Relaxed structures: amorphous SiO2/HfO2 with an oxide layer of 75% W and 25% Th

Each slab has the added oxide between SiO2 below and HfO2 above. Learned potentials melted, quenched and relaxed it. DFT then relaxed only its middle, for up to 12 steps.

A slab (Hf24O118Si24Th2W6), relaxed in r2SCAN:
174
Lattice="10.5 0 0 0 10.5 0 0 0 30" pbc="T T F"
O 6.88 1.986 5.062
O 9.453 3.037 5.051
O 0.9 5.006 5.155
O 8.8 5.603 5.276
O 7.811 8.13 5.297
O 8.746 0.333 5.435
O 3.539 5.602 5.453
Si 8.409 1.913 5.638
O 6.226 5.941 5.555
O 4.389 0.881 5.714
Si 9.922 4.499 5.671
O 1.839 7.519 5.666
O 4.967 3.49 5.761
Si 2.026 5.938 5.919
Si 7.684 6.596 5.898
Si 5.539 1.998 5.984
O 10.185 8.838 5.984
Si 8.664 9.329 6.045
O 2.057 10.131 5.966
Si 4.941 5.082 6.071
Si 1.22 8.806 6.408
Si 3.386 0.126 6.755
O 8.416 2.32 7.209
O 10.035 4.465 7.3
O 3.985 9.291 7.441
O 5.978 1.661 7.53
O 1.813 5.718 7.52
O 7.998 6.759 7.513
O 8.048 9.364 7.565
O 4.933 5.23 7.675
O 3.024 1.074 7.999
O 1.264 8.725 8.03
O 1.68 3.224 8.097
Si 0.859 4.606 8.214
O 5.887 7.891 8.224
Si 7.259 2.281 8.324
Si 7.469 8.053 8.365
Si 4.512 8.521 8.742
Si 2.77 2.358 8.915
O 6.741 3.7 8.911
Si 5.246 4.325 8.969
O 4.152 3.157 9.118
O 10.012 10.121 9.438
O 7.941 1.425 9.523
O 3.646 7.408 9.523
Si 0.696 9.016 9.487
O 0.16 4.94 9.645
O 7.852 8.103 9.923
O 4.814 9.625 9.948
O 0.328 7.519 10.034
O 5.102 5.324 10.219
Si 9.135 0.68 10.343
O 2.19 1.984 10.352
O 2.352 5.507 10.521
O 1.837 9.575 10.461
Si 0.8 6.079 10.57
Si 3.839 6.234 10.626
O 10.138 1.754 11.037
Si 7.819 8.726 11.435
O 8.379 10.242 11.42
Si 1.157 2.023 11.611
Si 4.93 9.678 11.571
O 6.261 8.806 11.96
O 5.132 0.74 12.087
Si 1.951 9.664 12.085
O 0.518 6.12 12.182
O 3.849 6.38 12.217
O 8.828 7.808 12.313
O 3.53 9.276 12.322
O 1.379 3.407 12.412
O 1.588 0.697 12.49
O 4.163 3.544 12.495
O 0.849 8.644 12.701
Hf 2.597 4.986 12.99
Si 10.276 7.442 12.982
W 4.639 2.038 13.333
O 8.588 0.546 14.169
O 3.339 1.615 14.428
O 5.981 2.324 14.412
O 2.476 6.541 14.488
O 10.094 6.922 14.459
O 3.079 4.103 14.723
O 2.029 9.33 15.037
O 4.61 8.302 15.298
W 2.928 7.836 15.643
W 8.462 0.258 15.838
O 6.056 4.592 15.785
O 0.741 3.355 15.909
W 2.486 3.064 16.071
O 9.599 9.269 16.074
O 6.852 10.101 16.168
O 7.876 2.15 16.425
O 7.506 7.369 16.361
W 6.199 3.101 16.593
Th 9.554 6.857 16.645
O 4.542 2.261 16.75
Hf 1.025 9.99 16.716
O 10.026 1.003 16.834
O 2.13 1.345 16.871
O 1.284 7.809 16.886
O 8.887 4.694 17.207
O 3.64 7.087 17.303
O 2.81 4.218 17.354
Th 5.862 8.197 17.359
O 3.049 9.539 17.433
Hf 9.731 2.939 17.471
Hf 3.655 0.901 18.297
O 6.425 3.63 18.254
O 7.843 9.374 18.737
O 0.775 9.488 18.691
O 0.721 3.181 18.84
O 6.467 6.409 18.821
Hf 2.462 8.021 18.828
O 5.332 10.422 18.751
O 9.203 6.566 19.011
O 1.468 6.25 19.102
O 8.738 2.898 19.22
Hf 7.921 4.91 19.278
O 3.44 2.473 19.417
Hf 2.553 4.231 19.449
O 4.365 8.039 19.787
O 3.013 10.247 20.014
O 3.952 5.32 20.193
O 9.401 0.583 20.389
W 8.113 9.742 20.41
Hf 0.029 6.455 20.522
Hf 10.277 2.924 20.624
Hf 5.48 6.383 20.56
Hf 4.926 9.817 20.608
Hf 0.744 10.029 20.606
O 9.375 4.776 20.781
O 6.774 0.496 20.918
O 9.424 8.498 20.856
O 6.779 4.915 20.993
O 1.52 8.125 20.972
O 6.63 8.393 21.041
O 1.218 1.386 21.104
O 1.318 4.511 21.058
O 0.164 2.939 22.707
O 5.415 2.944 22.715
O 0.162 6.443 22.707
O 5.415 6.444 22.714
O 0.165 9.944 22.711
O 5.416 9.947 22.714
O 2.695 2.946 22.902
O 7.943 2.946 22.908
O 2.694 6.444 22.907
O 7.944 6.447 22.914
O 2.695 9.943 22.905
O 7.945 9.948 22.909
Hf 1.58 1.193 23.188
Hf 6.829 1.197 23.198
Hf 1.582 4.692 23.189
Hf 6.832 4.696 23.199
Hf 1.582 8.194 23.19
Hf 6.832 8.198 23.197
Hf 4.165 2.944 24.297
Hf 9.419 2.944 24.295
Hf 4.168 6.443 24.299
Hf 9.422 6.444 24.298
Hf 4.167 9.944 24.297
Hf 9.419 9.946 24.297
O 0.217 1.195 24.667
O 3.022 1.196 24.714
O 5.465 1.194 24.674
O 8.274 1.197 24.722
O 0.217 4.692 24.664
O 3.023 4.694 24.719
O 5.466 4.695 24.673
O 8.276 4.695 24.725
O 0.218 8.189 24.666
O 3.023 8.195 24.72
O 5.466 8.193 24.67
O 8.276 8.2 24.724

A slab (Hf24O118Si24Th2W6), relaxed in r2SCAN:
174
Lattice="10.5 0 0 0 10.5 0 0 0 31" pbc="T T F"
O 8.882 0.385 5.172
O 0.942 1.291 5.266
O 3.593 0.827 5.399
O 0.524 9.231 5.395
O 6.196 0.616 5.485
O 0.556 6.672 5.627
Si 10.387 0.167 5.752
O 2.601 3.229 5.908
Si 7.65 1.052 6.018
Si 2.325 1.642 6.008
O 7.774 2.646 5.965
O 9.667 4.363 6.123
O 2.803 8.039 6.131
Si 1.197 8.036 6.247
O 5.389 7.23 6.314
Si 4.857 0.524 6.383
O 7.023 5.058 6.388
Si 8.195 3.984 6.744
O 4.294 5.002 6.719
Si 0.125 5.529 6.693
Si 5.708 5.776 6.976
Si 4.173 8.086 6.992
Si 2.924 4.26 7.123
O 4.696 9.592 7.084
O 10.269 0.291 7.363
O 1.544 5.079 7.353
O 7.701 0.554 7.57
O 2.305 1.253 7.612
O 4.858 1.587 7.641
O 9.619 6.216 7.787
O 0.794 8.129 7.845
O 8.339 3.732 8.341
O 8.791 8.791 8.267
Si 8.999 10.402 8.273
Si 3.509 1.893 8.518
O 3.242 3.494 8.528
O 3.883 7.493 8.486
Si 9.894 7.629 8.523
O 5.988 5.991 8.564
Si 4.816 6.646 9.549
O 9.08 0.252 9.831
Si 8.944 3.601 9.812
O 3.859 1.394 9.964
O 10.478 3.064 10.016
O 9.97 7.474 10.135
O 3.761 5.629 10.268
O 8.958 5.094 10.387
O 8.044 2.497 10.64
O 1.106 5.598 10.811
O 5.494 7.431 10.83
Si 10.066 6.11 10.994
Si 8.744 1.079 11.163
Si 2.573 6.051 11.305
O 2.577 7.698 11.309
O 2.539 0.014 11.516
Si 3.289 1.454 11.467
Si 0.51 2.692 11.542
O 2.101 2.547 11.565
O 10.17 1.339 11.897
Si 2.759 9.069 12.146
O 7.686 0.543 12.263
O 4.537 1.826 12.419
Si 5.37 7.879 12.402
O 0.089 3.779 12.649
O 9.615 6.18 12.55
O 4.324 9.104 12.601
O 2.886 5.404 12.76
O 7.995 3.926 12.905
O 6.842 8.44 12.863
Th 6.521 2.325 13.273
Si 9.383 4.697 13.256
O 1.608 8.999 13.275
O 4.881 6.782 13.482
Si 3.636 5.891 14.132
O 9.419 9.617 14.054
W 7.692 9.427 14.194
O 1.421 0.964 14.427
O 7.005 0.459 14.738
O 9.583 4.873 14.834
O 4.511 4.775 14.962
W 1.035 9.566 14.953
O 2.512 6.545 15.079
O 7.031 3.975 15.243
O 2.133 3.464 15.308
O 5.056 2.143 15.38
O 0.254 7.94 15.425
O 7.386 8.338 15.613
O 2.492 9.21 15.793
W 1.498 2.026 15.956
W 5.464 3.642 16.155
O 0.27 0.071 16.403
W 1.488 7.134 16.707
O 10.473 2.623 16.791
Th 8.96 4.322 16.798
O 2.762 1.416 17.096
O 0.576 5.698 17.164
O 3.169 7.14 17.441
O 6.898 3.119 17.495
O 7.495 6.181 17.45
O 4.422 4.028 17.605
O 8.525 9.392 17.631
W 7.366 8.067 17.676
O 0.805 8.336 17.912
O 5.73 8.566 18.051
Hf 10.329 10.288 18.371
Hf 3.427 0.985 19.038
O 8.746 1.003 19.205
O 5.397 1.278 19.16
Hf 3.84 7.64 19.231
O 8.547 4.193 19.282
O 1.33 0.598 19.364
Hf 7.061 2.272 19.389
O 7.938 7.617 19.432
O 3.204 9.503 19.415
O 5.244 6.268 19.456
O 2.744 2.833 19.595
Hf 4.019 4.444 19.596
Hf 7.108 5.611 19.637
O 2.609 5.976 19.633
O 5.97 3.945 20.025
O 10.178 9.436 20.242
O 10.279 6.06 20.606
O 10.358 2.531 20.724
Hf 9.339 0.748 21.233
Hf 9.523 4.257 21.218
Hf 9.319 7.826 21.177
Hf 1.912 9.639 21.218
O 3.299 0.843 21.269
O 3.365 7.779 21.301
O 7.801 2.351 21.385
Hf 1.796 2.465 21.426
O 3.435 4.341 21.502
O 7.808 5.922 21.459
Hf 1.768 6.13 21.478
O 8.074 9.53 21.661
O 0.828 7.945 21.846
O 0.785 0.636 22.002
O 0.941 4.316 21.983
O 5.301 2.522 22.732
O 5.314 6.047 22.717
O 5.317 9.532 22.673
O 8.764 4.222 23.126
O 8.779 7.627 23.149
Hf 4.331 0.772 23.224
O 8.744 0.884 23.207
Hf 4.331 7.798 23.236
O 2.82 9.544 23.209
O 2.815 2.487 23.267
Hf 4.384 4.278 23.291
O 2.822 6.109 23.285
Hf 7.248 2.526 23.536
Hf 7.248 6.03 23.535
Hf 7.248 9.527 23.539
O 6.358 0.777 24.161
O 0.333 2.517 24.192
O 6.36 4.277 24.154
O 0.333 6.023 24.195
O 6.357 7.777 24.162
O 0.332 9.521 24.203
Hf 9.77 0.775 24.908
Hf 9.772 4.276 24.895
Hf 9.77 7.775 24.904
O 3.41 0.773 25.081
Hf 2.084 2.522 25.128
O 3.413 4.277 25.08
Hf 2.085 6.024 25.13
O 3.414 7.775 25.092
Hf 2.085 9.521 25.134
O 8.556 2.525 25.255
O 8.554 6.019 25.251
O 8.553 9.521 25.261
O 1.045 0.775 25.977
O 1.045 4.27 25.968
O 1.044 7.77 25.975

A slab (Hf24O118Si24Th2W6), relaxed in r2SCAN:
174
Lattice="10.5 0 0 0 10.5 0 0 0 31" pbc="T T F"
O 8.595 2.858 5.468
O 0.786 3.398 5.644
O 10.207 0.818 5.732
O 5.875 2.416 5.789
O 2.65 5.409 5.806
O 3.262 2.797 5.943
O 3.583 8.041 6.016
O 1.741 9.798 6.008
Si 10.053 2.413 6.07
O 4.184 0.282 6.228
Si 2.167 3.931 6.347
Si 7.246 3.088 6.369
O 9.866 8.601 6.426
Si 4.482 1.883 6.473
Si 0.245 10.005 6.542
O 5.073 6.066 6.58
Si 3.532 6.531 6.62
O 7.477 7.368 6.618
Si 3.209 9.513 6.604
O 7.181 4.684 6.652
Si 6.567 6.095 7.155
Si 8.673 8.107 7.45
O 10.048 2.59 7.68
O 7.49 2.323 7.778
O 2.063 4.099 7.982
O 4.572 2.184 8.062
O 2.935 6.519 8.141
O 0.291 10.341 8.133
O 3.147 9.309 8.206
O 8.343 9.506 8.245
Si 8.811 2.454 8.7
O 8.938 7.068 8.719
O 6.499 6.269 8.776
Si 2.335 5.307 9.053
Si 9.527 10.202 9.142
O 8.971 1.146 9.615
Si 4.79 1.747 9.599
O 9.157 3.754 9.626
O 4.801 0.136 9.682
Si 3.588 9.566 9.749
O 0.844 5.527 9.751
Si 7.674 6.792 9.761
O 6.21 2.213 10.218
O 3.301 4.784 10.2
Si 0.039 4.228 10.362
O 9.99 9.38 10.444
O 1.171 3.079 10.477
O 7.336 8.184 10.499
O 3.659 2.306 10.612
O 4.126 8.258 10.556
O 2.425 10.243 10.68
O 7.786 5.628 10.874
Si 2.671 3.501 11.046
O 7.269 0.194 11.606
Si 6.767 1.737 11.671
Si 8.276 4.523 11.948
O 9.931 4.604 11.855
Si 7.277 9.078 11.859
O 7.819 2.957 11.987
Si 10.24 8.959 12.004
O 0.487 7.545 12.186
Si 4.334 8.1 12.195
Si 2.338 10.326 12.319
O 2.384 4.093 12.496
O 5.895 8.54 12.569
O 8.711 8.861 12.642
O 3.746 6.706 12.73
O 0.757 10.096 12.669
O 5.605 1.702 12.787
O 3.346 9.199 12.888
O 2.979 1.161 13.026
Th 1.647 6.026 13.31
O 7.731 5.135 13.365
Si 4.358 1.586 13.793
O 4.232 3.189 14.278
O 9.988 5.668 14.684
O 1.199 2.18 14.866
O 1.815 7.755 15.018
O 4.674 0.78 15.148
W 8.31 5.335 15.107
O 2.283 4.799 15.427
O 7.876 3.67 15.648
W 3.906 4.19 15.738
O 5.038 5.593 15.672
O 7.324 6.702 15.77
O 10.441 10.056 15.831
W 0.848 1.255 16.265
W 1.085 8.617 16.364
O 2.294 10.418 16.384
O 9.556 1.709 16.686
O 10.148 7.541 16.741
O 4.055 2.938 17.003
O 9.023 5.163 17.13
Hf 5.729 6.799 17.223
Th 4.322 0.408 17.327
Hf 8.66 3.135 17.579
O 1.511 2.225 17.667
O 3.619 5.726 17.749
O 5.422 8.853 17.692
O 2.022 8.295 17.824
O 6.415 5.285 18.187
O 0.706 5.581 18.18
W 9.211 6.704 18.219
O 7.624 7.612 18.222
O 7.098 2.23 18.299
W 2.273 5.49 18.896
O 3.027 0.696 19.223
O 9.93 3.103 19.274
O 10.134 7.66 19.434
O 0.205 0.279 19.618
O 5.08 7.126 19.629
O 5.516 0.252 19.712
Hf 1.317 1.829 19.707
O 8.759 5.582 19.659
Hf 6.411 8.834 19.734
O 5.109 3.611 19.846
O 2.338 3.905 19.827
Hf 6.362 5.458 20.141
Hf 6.507 2.085 20.172
O 8.085 9.661 20.17
O 2.343 6.559 20.302
O 7.342 3.93 20.993
O 7.331 7.152 20.963
Hf 9.498 0.093 21.143
Hf 3.837 0.188 21.09
O 8.174 1.685 21.146
Hf 9.298 3.55 21.151
O 2.784 9.046 21.221
Hf 3.839 3.486 21.326
Hf 9.324 7.066 21.265
Hf 3.902 7.454 21.318
O 2.636 1.853 21.381
O 5.307 8.953 21.617
O 0.086 2.011 21.68
O 4.83 5.428 21.704
O 5.139 1.906 21.78
O 10.262 5.347 21.766
O 10.229 8.803 21.83
O 3.954 0.144 23.406
O 9.205 0.15 23.4
O 3.951 3.648 23.404
O 9.199 3.65 23.401
O 3.953 7.148 23.407
O 9.202 7.141 23.404
O 1.23 0.143 23.602
O 6.482 0.144 23.593
O 1.228 3.644 23.607
O 6.478 3.644 23.594
O 1.23 7.138 23.605
O 6.48 7.145 23.595
Hf 0.115 1.893 23.888
Hf 5.364 1.893 23.885
Hf 0.114 5.391 23.894
Hf 5.364 5.394 23.884
Hf 0.117 8.891 23.887
Hf 5.363 8.895 23.888
Hf 2.701 0.142 24.992
Hf 7.951 0.144 24.983
Hf 2.702 3.642 24.993
Hf 7.948 3.643 24.985
Hf 2.701 7.14 24.994
Hf 7.949 7.143 24.986
O 1.553 1.892 25.418
O 3.994 1.893 25.358
O 6.801 1.894 25.411
O 9.242 1.896 25.357
O 1.555 5.391 25.424
O 3.997 5.394 25.36
O 6.802 5.394 25.409
O 9.243 5.393 25.365
O 1.553 8.89 25.417
O 3.995 8.896 25.363
O 6.802 8.895 25.412
O 9.243 8.897 25.354

A slab (Hf24O118Si24Th2W6), relaxed in r2SCAN:
174
Lattice="10.5 0 0 0 10.5 0 0 0 30" pbc="T T F"
O 2.804 2.815 5.035
O 8.186 3.61 5.016
O 4.209 0.537 5.246
O 5.684 2.677 5.182
O 9.304 6.249 5.273
O 7.726 0.898 5.4
O 0.268 4.088 5.356
O 0.856 7.983 5.458
Si 4.201 2.12 5.608
Si 7.235 2.443 5.691
Si 9.264 4.665 5.689
O 8.827 8.846 5.699
O 6.186 9.282 5.679
O 3.549 8.567 5.766
Si 1.425 3.113 5.927
Si 9.853 7.605 6.009
Si 4.667 9.713 6.067
Si 7.643 9.903 6.092
O 0.707 1.694 6.32
Si 2.077 8.446 6.441
O 1.689 9.894 7.046
O 4.124 2.274 7.214
O 8.797 4.752 7.244
O 7.365 2.613 7.313
O 1.978 3.761 7.312
Si 0.971 0.713 7.603
O 10.065 7.369 7.635
O 2.145 7.383 7.674
O 4.688 10.034 7.655
O 7.71 10.076 7.702
Si 2.926 2.761 8.181
Si 7.881 3.848 8.231
O 10.11 0.345 8.366
O 1.993 1.491 8.611
Si 0.854 7.152 8.638
O 6.55 4.524 8.829
Si 8.699 10.331 8.944
O 3.55 3.633 9.342
Si 4.773 10.095 9.267
O 0.989 5.719 9.424
O 8.855 3.473 9.462
O 6.813 6.926 9.584
O 8.681 8.871 9.654
O 6.154 9.439 9.736
O 4.793 1.155 9.8
O 0.751 8.231 9.867
O 8.17 0.877 10.055
Si 6.479 5.467 10.142
Si 7.234 8.355 10.174
O 3.654 9.327 10.16
O 4.965 5.383 10.723
Si 3.857 4.218 10.769
Si 8.844 3.895 11.03
Si 1.066 5.381 11.025
O 7.609 4.959 11.204
Si 4.831 1.485 11.404
O 10.283 4.5 11.429
O 2.458 4.621 11.467
Si 0.758 8.217 11.516
Si 7.905 1.177 11.633
O 4.429 3.05 11.759
O 7.317 8.25 11.759
Si 3.464 9.478 11.812
O 6.325 1.306 11.93
O 1.162 6.7 11.911
O 8.599 2.605 11.955
O 3.737 0.571 12.124
O 1.882 9.225 12.056
O 9.883 8.463 12.291
O 8.476 0.041 12.591
O 4.451 8.635 12.732
Si 8.412 8.919 12.788
O 4.876 5.987 13.848
Th 3.921 4.201 14.236
O 7.79 8.449 14.154
Th 5.596 7.95 14.59
O 4.619 1.778 14.739
O 6.271 3.799 14.735
O 2.085 2.927 15.057
O 2.317 5.814 15.18
O 7.222 6.327 15.513
O 6.482 10.258 15.461
O 4.023 9.564 15.583
W 4.776 0.597 16.028
W 7.178 4.656 15.979
O 8.829 3.938 16.348
O 9.124 9.168 16.502
O 3.829 3.955 16.59
O 4.218 6.932 16.642
O 8.354 1.24 16.811
W 2.35 2.929 16.811
O 0.442 2.243 16.854
W 2.57 6.36 16.869
O 3.209 1.292 17.015
W 7.651 9.843 16.972
O 1.538 7.75 17.223
O 1.544 4.638 17.377
O 6.612 8.362 17.355
O 5.824 0.92 17.523
O 6.264 4.53 17.463
W 9.337 2.53 17.609
O 9.864 3.868 18.884
O 7.851 10.072 18.859
O 2.052 2.672 18.985
O 7.679 2.746 18.987
O 2.611 6.228 18.992
O 9.854 1.465 19.055
O 7.723 6.206 19.241
O 2.546 9.734 19.213
O 5.242 6.246 19.311
O 0.045 9.607 19.29
O 5.148 2.794 19.399
O 0.056 6.366 19.362
Hf 6.452 7.891 19.42
Hf 1.199 4.662 19.48
Hf 1.294 8.021 19.487
O 5.371 9.715 19.465
Hf 1.297 0.789 19.589
Hf 6.372 1.084 19.563
Hf 6.485 4.526 19.573
Hf 9.118 2.774 20.718
Hf 9.096 6.293 20.749
Hf 9.136 9.831 20.73
Hf 3.793 2.757 20.843
Hf 3.887 6.24 20.785
O 7.974 8.151 20.771
Hf 3.893 9.7 20.797
O 2.705 4.489 20.874
O 2.727 1.018 20.99
O 7.933 1.042 20.965
O 7.954 4.427 21
O 2.705 7.928 20.96
O 0.028 4.422 21.224
O 5.236 7.931 21.227
O 10.478 8.022 21.247
O 0.08 0.986 21.266
O 5.201 1.02 21.255
O 5.226 4.53 21.255
O 4.087 2.739 22.895
O 9.338 2.747 22.898
O 4.092 6.245 22.894
O 9.34 6.243 22.899
O 4.09 9.75 22.898
O 9.341 9.743 22.898
O 1.365 2.744 23.094
O 6.616 2.742 23.092
O 1.368 6.242 23.088
O 6.618 6.245 23.095
O 1.367 9.743 23.096
O 6.62 9.744 23.089
Hf 0.254 0.993 23.382
Hf 5.501 0.992 23.382
Hf 0.252 4.493 23.382
Hf 5.505 4.493 23.378
Hf 0.254 7.992 23.382
Hf 5.506 7.995 23.38
Hf 2.839 2.742 24.481
Hf 8.086 2.742 24.482
Hf 2.84 6.242 24.477
Hf 8.09 6.242 24.485
Hf 2.84 9.743 24.483
Hf 8.089 9.743 24.482
O 4.134 4.492 24.848
O 4.134 7.995 24.849
O 1.691 0.994 24.909
O 4.133 0.995 24.858
O 6.94 0.992 24.908
O 9.381 0.996 24.853
O 1.693 4.496 24.907
O 6.942 4.493 24.907
O 9.383 4.495 24.857
O 1.693 7.99 24.908
O 6.943 7.997 24.91
O 9.384 7.993 24.855

A slab (Hf24O118Si24Th2W6), relaxed in r2SCAN:
174
Lattice="10.5 0 0 0 10.5 0 0 0 30" pbc="T T F"
O 7.322 1.73 5.017
O 6.641 9.567 5.097
O 9.236 10.458 5.126
O 0.609 8.67 5.242
O 7.77 4.581 5.335
O 7.495 7.1 5.283
O 1.306 0.767 5.486
O 10.034 6.24 5.548
Si 7.697 0.242 5.569
O 2.22 6.694 5.742
O 4.83 7.526 5.685
Si 6.352 8.117 5.829
Si 0.179 10.134 5.78
Si 7.357 3.101 5.924
Si 8.454 5.959 5.925
O 3.028 2.708 5.956
O 4.219 4.967 6.045
Si 0.727 7.261 6.043
Si 3.73 6.478 6.309
O 5.844 3.1 6.541
Si 1.938 1.7 6.658
Si 4.263 3.494 6.712
O 8.655 2.882 6.852
O 7.672 0.173 7.204
O 6.643 8.289 7.412
O 0.143 10.117 7.411
O 0.671 2.4 7.458
O 8.443 6.073 7.558
O 0.541 7.594 7.643
O 2.887 0.908 7.744
O 3.634 6.554 7.907
Si 9.725 2.888 8.04
Si 7.491 9.409 8.212
O 3.903 3.24 8.304
Si 0.024 8.908 8.491
O 10.012 4.357 8.674
O 8.907 8.867 8.746
Si 3.45 1.824 9.024
Si 8.87 5.46 8.957
O 9.076 1.963 9.18
O 6.483 9.834 9.356
O 7.547 4.719 9.534
Si 3.974 6.81 9.496
O 4.772 1.265 9.799
O 3.104 8.148 9.904
O 0.64 8.968 9.941
O 2.163 1.989 10.048
O 9.36 6.509 10.098
O 5.386 7.119 10.246
O 3.539 5.419 10.265
Si 5.983 0.368 10.461
Si 8.804 1.845 10.762
Si 1.981 8.823 10.819
O 7.371 1.098 10.962
Si 7.36 4.415 11.109
O 10.245 1.226 11.266
Si 1.394 1.256 11.301
O 5.801 4.149 11.332
O 2.164 10.319 11.372
O 8.466 3.279 11.494
Si 4.314 4.768 11.533
Si 8.757 6.939 11.55
O 7.863 8.259 11.651
O 5.387 9.986 11.659
O 3.536 3.457 12.015
O 7.696 5.75 11.986
O 1.832 7.859 12.111
Th 5.797 7.961 12.297
O 9.936 6.958 12.637
O 1.691 1.934 12.74
O 4.29 5.87 12.768
Si 2.934 2.758 13.325
Si 0.693 7.731 13.264
O 0.345 9.159 13.91
O 4.008 1.748 14.049
O 4.803 9.645 14.126
O 2.592 3.865 14.42
O 1.341 6.68 14.352
O 7.209 7.225 14.415
Hf 3.116 5.769 14.518
O 10.306 1.685 14.678
W 4.106 0.295 15.206
O 4.291 7.177 15.226
O 2.366 10.455 15.29
O 7.804 2.531 15.357
O 9.788 7.721 15.77
W 9.536 2.734 15.85
O 10.342 4.384 15.945
Th 0.183 9.945 15.936
W 7.923 7.505 15.98
O 5.636 3.978 16.074
O 5.646 1.177 16.17
O 8.043 9.41 16.242
O 2.488 5.851 16.542
Hf 0.541 6.274 16.588
O 4.428 9.558 16.729
O 8.362 6.028 16.926
Hf 3.481 7.708 16.93
O 1.528 8.279 16.883
W 6.468 2.771 16.953
O 9.965 1.582 17.164
O 6.421 7.744 17.176
O 3.176 1.652 17.297
Hf 6.382 9.993 17.444
O 8.123 3.488 17.558
O 7.463 1.099 17.899
O 0.115 6.156 18.525
O 5.405 2.872 18.554
O 4.245 7.124 18.651
O 6.568 5.283 18.789
O 5.017 0.344 18.889
W 3.582 1.604 18.978
Hf 8.777 4.878 19.003
O 10.122 10.43 19.037
O 10.248 3.419 19.104
W 6.691 7.085 19.082
O 6.771 9.096 19.232
Hf 8.999 1.601 19.296
O 8.419 6.903 19.604
O 2.456 0.394 19.658
O 2.733 3.044 19.758
O 7.797 3.558 20.207
O 1.935 8.232 20.268
Hf 5.848 3.585 20.542
Hf 0.39 6.929 20.483
O 7.639 0.871 20.556
Hf 0.999 3.7 20.646
O 1.992 5.599 20.628
Hf 3.663 7.01 20.555
O 5.856 7.052 20.556
Hf 0.77 10.168 20.593
Hf 5.952 10.393 20.67
O 10.463 1.669 21.007
O 4.878 1.764 20.988
O 9.959 5.133 21.029
O 4.631 5.075 21.085
O 10.029 8.662 21.151
O 4.497 8.864 21.164
O 0.739 3.437 22.763
O 5.987 3.441 22.756
O 0.74 6.942 22.762
O 5.988 6.938 22.754
O 0.74 10.438 22.767
O 5.989 10.439 22.756
O 3.458 3.439 22.948
O 3.461 10.442 22.949
O 8.712 3.441 22.956
O 3.462 6.94 22.956
O 8.711 6.942 22.951
O 8.714 10.439 22.956
Hf 4.578 1.691 23.235
Hf 9.829 1.69 23.248
Hf 4.575 5.189 23.238
Hf 9.825 5.193 23.241
Hf 4.578 8.691 23.236
Hf 9.83 8.69 23.247
Hf 1.991 3.438 24.346
Hf 7.239 3.439 24.343
Hf 1.991 6.939 24.347
Hf 7.238 6.939 24.341
Hf 1.996 10.439 24.348
Hf 7.242 10.438 24.342
O 0.697 1.691 24.724
O 5.945 1.692 24.709
O 0.694 5.194 24.714
O 5.941 5.19 24.713
O 0.7 8.689 24.722
O 5.946 8.691 24.71
O 3.141 1.69 24.765
O 8.386 1.689 24.769
O 3.136 5.186 24.767
O 8.384 5.192 24.765
O 3.142 8.693 24.765
O 8.388 8.687 24.769
